Relaxed surfaces of NiAlCs2Mo4O16 (P-1)

Miller indices refer to the conventional cell with roughly a = 10.8 Å, b = 5.4 Å, c = 8.3 Å, alpha = 90.0°, beta = 90.0°, gamma = 120.0°. A slab's termination, or an adsorbate's site, needn't be the most stable one. Unless it was free, the lattice is the bulk crystal's, which may come from another functional.

A (10-1) slab with H added as an adsorbate (4 Al, 8 Cs, 1 H, 16 Mo, 4 Ni and 64 O atoms, net moment 1 μB), relaxed in r2SCAN+U with the first 28 atoms held:
97
Lattice="10.8202 0 0 -0.2041 12.5336 0 0 0 28.5299" pbc="T T F"
O 5.266 6.848 6.99
O 10.676 6.848 6.99
O 4.956 12.487 7.082
O 10.367 12.487 7.082
O 1.455 4.604 7.672
O 6.865 4.603 7.672
O 1.381 2.052 8.229
O 6.791 2.052 8.229
Mo 0.075 5.635 8.167
Mo 5.485 5.635 8.167
O 3.994 4.662 8.265
O 9.404 4.662 8.265
Mo 5.323 1.025 8.413
Mo 10.734 1.025 8.413
Cs 5.194 9.711 8.394
Cs 10.604 9.71 8.395
Al 2.606 3.393 8.462
Al 8.016 3.393 8.462
O 3.882 2.107 8.584
O 9.292 2.106 8.583
O 0.461 6.533 9.686
O 5.871 6.533 9.686
O 0.024 0.008 9.832
O 5.434 0.008 9.832
O 2.521 10.258 10.058
O 7.931 10.258 10.058
O 2.22 3.806 10.168
O 7.63 3.806 10.168
O 9.041 7.774 10.74
O 3.632 7.781 10.769
Mo 2.52 9.038 11.287
Mo 7.928 9.023 11.27
Cs 2.749 0.58 11.382
Cs 8.137 0.587 11.385
O 0.817 8.462 11.438
O 6.221 8.464 11.424
O 4.452 5.198 11.519
O 9.861 5.191 11.512
Ni -0.072 6.826 11.459
Ni 5.34 6.829 11.463
Mo 2.755 4.622 11.677
Mo 8.161 4.624 11.678
O 1.632 5.871 12.178
O 7.049 5.887 12.171
O 3.09 9.811 12.785
O 8.49 9.775 12.781
O 2.762 3.421 12.913
O 8.162 3.429 12.917
O 0.062 1.194 13.042
O 5.477 1.187 13.094
O 10.205 7.121 13.249
O 4.831 7.128 13.265
O 1.219 11.377 13.845
O 6.622 11.358 13.902
Mo 0.153 0.013 14.297
Mo 5.568 0.013 14.356
O 9.183 11.751 14.419
Al 2.605 10.304 14.535
Al 8.03 10.292 14.509
O 3.774 11.763 14.48
Cs 0.018 3.954 14.569
O 1.428 8.797 14.587
Cs 5.366 3.933 14.677
Mo 5.262 8.02 14.75
Mo 10.667 8.024 14.72
O 6.846 8.813 14.673
O 3.993 9.174 15.204
O 9.412 9.191 15.209
O 0.549 0.87 15.792
O 5.993 0.879 15.84
O -0.056 6.873 16.011
O 5.344 6.864 16.039
O 8.007 4.229 16.243
O 2.535 4.419 16.238
O 2.098 10.719 16.286
O 7.607 10.804 16.323
O 9.296 1.865 17.434
O 3.866 2.229 17.48
Cs 8.086 7.096 17.57
Ni 0.115 1.065 17.709
Ni 5.43 1.099 17.711
Mo 8.195 3.298 17.706
Mo 2.565 3.427 17.675
Cs 2.617 7.282 17.665
O 0.882 2.705 17.915
Mo 8.138 11.303 17.916
Mo 2.52 11.406 17.879
O 9.778 11.934 17.919
O 4.191 11.977 17.877
O 6.633 2.588 18.218
O 1.613 0.221 18.354
O 7.09 0.015 18.644
H 7.456 0.87 18.932
O 8.739 4.404 18.905
O 8.13 9.901 18.877
O 2.875 4.515 18.97
O 2.407 10.115 19.001

A (10-1) slab with H added as an adsorbate (4 Al, 8 Cs, 1 H, 16 Mo, 4 Ni and 64 O atoms, net moment 1 μB), relaxed in r2SCAN+U with the first 28 atoms held:
97
Lattice="10.8202 0 0 -0.2041 12.5336 0 0 0 28.5299" pbc="T T F"
O 5.266 6.848 6.99
O 10.676 6.848 6.99
O 4.956 12.487 7.082
O 10.367 12.487 7.082
O 1.455 4.604 7.672
O 6.865 4.603 7.672
O 1.381 2.052 8.229
O 6.791 2.052 8.229
Mo 0.075 5.635 8.167
Mo 5.485 5.635 8.167
O 3.994 4.662 8.265
O 9.404 4.662 8.265
Mo 5.323 1.025 8.413
Mo 10.734 1.025 8.413
Cs 5.194 9.711 8.394
Cs 10.604 9.71 8.395
Al 2.606 3.393 8.462
Al 8.016 3.393 8.462
O 3.882 2.107 8.584
O 9.292 2.106 8.583
O 0.461 6.533 9.686
O 5.871 6.533 9.686
O 0.024 0.008 9.832
O 5.434 0.008 9.832
O 2.521 10.258 10.058
O 7.931 10.258 10.058
O 2.22 3.806 10.168
O 7.63 3.806 10.168
O 9.047 7.773 10.745
O 3.637 7.789 10.782
Mo 2.519 9.044 11.293
Mo 7.932 9.024 11.272
Cs 2.745 0.574 11.397
Cs 8.137 0.583 11.384
O 0.818 8.462 11.439
O 6.227 8.46 11.43
O 4.453 5.199 11.514
O 9.861 5.19 11.514
Ni -0.069 6.825 11.46
Ni 5.345 6.827 11.465
Mo 2.758 4.621 11.677
Mo 8.162 4.621 11.678
O 1.631 5.868 12.177
O 7.049 5.883 12.173
O 3.071 9.831 12.791
O 8.492 9.777 12.784
O 2.771 3.42 12.913
O 8.164 3.423 12.915
O 0.053 1.2 13.067
O 5.489 1.188 13.101
O 4.829 7.123 13.268
O 10.215 7.122 13.253
O 6.61 11.341 13.909
O 1.206 11.393 13.898
Mo 0.13 0.026 14.33
Mo 5.568 0.01 14.361
O 9.164 11.754 14.425
Al 8.026 10.283 14.514
O 3.767 11.776 14.483
Cs 0.032 3.974 14.552
O 1.436 8.801 14.601
Al 2.605 10.313 14.55
Cs 5.394 3.926 14.696
Mo 10.676 8.024 14.725
O 6.856 8.794 14.673
Mo 5.264 8.016 14.751
O 4.004 9.183 15.197
O 9.419 9.191 15.209
O 0.479 0.898 15.83
O 5.998 0.867 15.85
O -0.049 6.875 16.017
O 5.337 6.863 16.045
O 8.116 4.214 16.219
O 2.51 4.399 16.255
O 2.126 10.716 16.311
O 7.604 10.771 16.332
O 3.843 2.196 17.467
O 9.264 1.865 17.634
Cs 8.083 7.132 17.557
Ni 5.436 1.114 17.715
Mo 8.186 3.342 17.729
Mo 2.558 3.404 17.689
Cs 2.625 7.264 17.69
Ni 0.102 1.055 17.766
Mo 8.129 11.287 17.922
Mo 2.541 11.4 17.906
O 9.774 11.906 17.924
O 4.21 11.981 17.916
O 0.875 2.692 17.968
O 6.58 2.675 18.133
O 1.617 0.203 18.369
O 7.132 0.067 18.624
H 7.605 0.907 18.782
O 8.65 4.494 18.922
O 8.086 9.902 18.907
O 2.907 4.485 18.98
O 2.427 10.104 19.023

A (10-1) slab with H added as an adsorbate (4 Al, 8 Cs, 1 H, 16 Mo, 4 Ni and 64 O atoms, net moment 1 μB), relaxed in r2SCAN+U with the first 28 atoms held:
97
Lattice="10.8202 0 0 -0.2041 12.5336 0 0 0 28.5299" pbc="T T F"
O 5.266 6.848 6.99
O 10.676 6.848 6.99
O 4.956 12.487 7.082
O 10.367 12.487 7.082
O 1.455 4.604 7.672
O 6.865 4.603 7.672
O 1.381 2.052 8.229
O 6.791 2.052 8.229
Mo 0.075 5.635 8.167
Mo 5.485 5.635 8.167
O 3.994 4.662 8.265
O 9.404 4.662 8.265
Mo 5.323 1.025 8.413
Mo 10.734 1.025 8.413
Cs 5.194 9.711 8.394
Cs 10.604 9.71 8.395
Al 2.606 3.393 8.462
Al 8.016 3.393 8.462
O 3.882 2.107 8.584
O 9.292 2.106 8.583
O 0.461 6.533 9.686
O 5.871 6.533 9.686
O 0.024 0.008 9.832
O 5.434 0.008 9.832
O 2.521 10.258 10.058
O 7.931 10.258 10.058
O 2.22 3.806 10.168
O 7.63 3.806 10.168
O 3.63 7.776 10.759
O 9.041 7.786 10.775
Cs 2.748 0.611 11.343
Mo 2.518 9.031 11.284
Mo 7.925 9.041 11.29
Cs 8.137 0.611 11.362
O 0.814 8.458 11.426
O 6.223 8.462 11.428
O 4.461 5.184 11.502
O 9.866 5.184 11.504
Ni -0.071 6.822 11.456
Ni 5.342 6.823 11.458
Mo 2.762 4.626 11.672
Mo 8.163 4.627 11.674
O 1.645 5.882 12.167
O 7.053 5.889 12.169
O 3.077 9.763 12.807
O 8.471 9.808 12.803
O 2.754 3.437 12.921
O 8.161 3.434 12.917
O 10.769 1.193 13.148
O 5.313 1.216 13.191
O 10.215 7.085 13.248
O 4.81 7.085 13.253
O 1.503 11.648 13.838
O 6.912 11.715 13.896
Mo 0.282 0.041 14.388
Mo 5.652 0.068 14.434
Cs 0.033 3.995 14.511
O 1.146 9.088 14.527
O 6.546 9.12 14.505
Al 8.017 10.35 14.549
Al 2.62 10.32 14.555
O 4.071 11.495 14.587
O 9.5 11.51 14.59
Cs 5.42 3.974 14.655
Mo 5.169 8.046 14.719
Mo 10.567 8.039 14.719
O 9.118 8.938 15.234
O 3.715 8.929 15.253
O 0.66 0.961 15.869
O 5.902 0.998 15.925
O 0.067 6.91 15.999
O 5.52 6.929 15.999
O 8.074 4.128 16.214
O 2.108 10.807 16.291
O 7.543 10.823 16.282
O 2.56 4.246 16.392
O 9.184 1.594 17.172
Mo 8.24 3.093 17.607
Ni 10.801 0.892 17.717
Cs 8.164 7.073 17.681
Cs 2.662 7.327 17.726
Ni 5.529 1.069 17.879
O 3.838 2.199 17.855
Mo 2.53 3.36 17.876
Mo 8.012 11.294 17.929
Mo 2.476 11.419 17.926
O 9.774 11.806 17.954
O 4.122 12.023 17.986
O 0.692 2.678 18.119
O 6.627 2.707 18.22
O 1.534 0.214 18.422
H -0.036 3.267 18.459
O 6.86 12.48 18.528
O 9.214 3.982 18.759
O 7.931 9.87 18.884
O 2.365 10.074 18.988
O 2.777 4.521 19.104

A (10-1) slab with H added as an adsorbate (4 Al, 8 Cs, 1 H, 16 Mo, 4 Ni and 64 O atoms, net moment 3 μB), relaxed in r2SCAN+U with the first 28 atoms held:
97
Lattice="10.8202 0 0 -0.2041 12.5336 0 0 0 28.5299" pbc="T T F"
O 5.266 6.848 6.99
O 10.676 6.848 6.99
O 4.956 12.487 7.082
O 10.367 12.487 7.082
O 1.455 4.604 7.672
O 6.865 4.603 7.672
O 1.381 2.052 8.229
O 6.791 2.052 8.229
Mo 0.075 5.635 8.167
Mo 5.485 5.635 8.167
O 3.994 4.662 8.265
O 9.404 4.662 8.265
Mo 5.323 1.025 8.413
Mo 10.734 1.025 8.413
Cs 5.194 9.711 8.394
Cs 10.604 9.71 8.395
Al 2.606 3.393 8.462
Al 8.016 3.393 8.462
O 3.882 2.107 8.584
O 9.292 2.106 8.583
O 0.461 6.533 9.686
O 5.871 6.533 9.686
O 0.024 0.008 9.832
O 5.434 0.008 9.832
O 2.521 10.258 10.058
O 7.931 10.258 10.058
O 2.22 3.806 10.168
O 7.63 3.806 10.168
O 3.639 7.788 10.777
O 9.049 7.784 10.771
Mo 2.518 9.041 11.289
Mo 7.932 9.039 11.287
Cs 2.729 0.57 11.387
Cs 8.148 0.573 11.376
O 0.816 8.462 11.436
O 6.23 8.46 11.441
O 4.455 5.192 11.505
O 9.864 5.195 11.513
Ni -0.068 6.828 11.463
Ni 5.343 6.826 11.46
Mo 2.758 4.622 11.673
Mo 8.17 4.618 11.679
O 1.639 5.873 12.176
O 7.049 5.87 12.175
O 3.06 9.826 12.788
O 8.489 9.818 12.785
O 2.769 3.423 12.914
O 8.179 3.429 12.929
O 0.046 1.186 13.031
O 5.472 1.185 13.031
O 4.814 7.105 13.254
O 10.232 7.118 13.264
O 1.179 11.377 13.909
O 6.59 11.354 13.869
Mo 0.119 0.038 14.319
Mo 5.55 0.024 14.305
O 3.751 11.792 14.441
O 9.139 11.794 14.449
Al 2.597 10.32 14.547
Al 8.008 10.317 14.537
Cs 0.11 3.963 14.617
Cs 5.402 3.955 14.571
O 1.449 8.791 14.629
O 6.866 8.781 14.61
Mo 5.272 8.021 14.719
Mo 10.678 8.03 14.735
O 4.026 9.198 15.17
O 9.426 9.208 15.185
O 5.985 0.919 15.774
O 0.491 0.961 15.78
O -0.082 6.892 16.044
O 5.361 6.884 16.028
O 2.706 4.366 16.224
O 2.175 10.734 16.31
O 7.521 10.711 16.31
O 8.082 4.487 16.375
O 3.908 1.981 17.356
O 9.239 2.251 17.617
Cs 2.68 7.258 17.611
Cs 8.012 7.56 17.553
Ni 0.15 1.098 17.714
Ni 5.471 1.081 17.678
Mo 2.766 3.371 17.662
Mo 8.005 3.452 17.74
O 6.385 2.741 17.807
Mo 2.649 11.385 17.901
Mo 7.912 11.454 17.888
O 4.346 12.036 17.85
O 9.555 12.077 17.872
O 1.116 2.782 17.996
O 1.664 0.035 18.429
O 6.971 0.244 18.357
O 3.262 4.426 18.934
O 2.658 10.048 18.978
O 7.848 10.178 19.037
O 8.284 4.608 19.214
H 8.505 4.278 20.091

A (10-1) slab (4 Al, 8 Cs, 16 Mo, 4 Ni and 64 O atoms), relaxed in r2SCAN+U with the first 28 atoms held:
96
Lattice="10.8202 0 0 -0.2041 12.5336 0 0 0 28.5299" pbc="T T F"
O 5.266 6.848 6.99
O 10.676 6.848 6.99
O 4.956 12.487 7.082
O 10.367 12.487 7.082
O 1.455 4.604 7.672
O 6.865 4.603 7.672
O 1.381 2.052 8.229
O 6.791 2.052 8.229
Mo 0.075 5.635 8.167
Mo 5.485 5.635 8.167
O 3.994 4.662 8.265
O 9.404 4.662 8.265
Mo 5.323 1.025 8.413
Mo 10.734 1.025 8.413
Cs 5.194 9.711 8.394
Cs 10.604 9.71 8.395
Al 2.606 3.393 8.462
Al 8.016 3.393 8.462
O 3.882 2.107 8.584
O 9.292 2.106 8.583
O 0.461 6.533 9.686
O 5.871 6.533 9.686
O 0.024 0.008 9.832
O 5.434 0.008 9.832
O 2.521 10.258 10.058
O 7.931 10.258 10.058
O 2.22 3.806 10.168
O 7.63 3.806 10.168
O 3.625 7.773 10.758
O 9.035 7.773 10.758
Cs 2.733 0.624 11.327
Cs 8.143 0.624 11.327
Mo 2.511 9.027 11.277
Mo 7.921 9.027 11.277
O 0.804 8.463 11.416
O 6.214 8.462 11.416
O 4.455 5.188 11.514
O 9.865 5.188 11.514
Ni -0.072 6.824 11.46
Ni 5.338 6.824 11.46
Mo 2.754 4.626 11.677
Mo 8.164 4.626 11.676
O 1.641 5.889 12.166
O 7.051 5.889 12.167
O 3.061 9.765 12.801
O 8.47 9.765 12.801
O 2.745 3.436 12.922
O 8.156 3.436 12.921
O 5.338 1.21 13.107
O 10.747 1.21 13.107
O 4.816 7.105 13.26
O 10.227 7.105 13.26
O 1.502 11.689 13.844
O 6.913 11.689 13.844
Mo 0.251 0.066 14.355
Mo 5.662 0.066 14.355
O 1.129 9.139 14.546
O 6.538 9.139 14.545
Al 2.611 10.344 14.529
Al 8.021 10.343 14.53
O 4.075 11.509 14.53
O 9.484 11.508 14.532
Cs 0.022 3.996 14.634
Cs 5.432 3.995 14.635
Mo 5.154 8.065 14.729
Mo 10.564 8.065 14.729
O 9.109 8.956 15.25
O 3.699 8.957 15.25
O 0.54 0.994 15.84
O 5.951 0.993 15.84
O 0.076 6.952 16.016
O 5.486 6.952 16.016
O 2.658 4.332 16.292
O 8.068 4.332 16.293
O 2.17 10.886 16.279
O 7.579 10.885 16.28
O 3.895 2.037 17.506
O 9.305 2.038 17.511
Mo 2.667 3.343 17.723
Mo 8.076 3.344 17.725
Cs 2.699 7.248 17.738
Cs 8.109 7.25 17.738
Ni 0.076 1.129 17.764
Ni 5.486 1.128 17.764
Mo 2.583 11.511 17.883
Mo 7.993 11.512 17.883
O 4.29 12.094 17.904
O 9.7 12.095 17.902
O 0.972 2.723 17.991
O 6.38 2.723 17.99
O 1.583 0.212 18.382
O 6.994 0.213 18.382
O 2.515 10.173 18.945
O 7.927 10.175 18.947
O 3.049 4.417 19.006
O 8.454 4.418 19.008
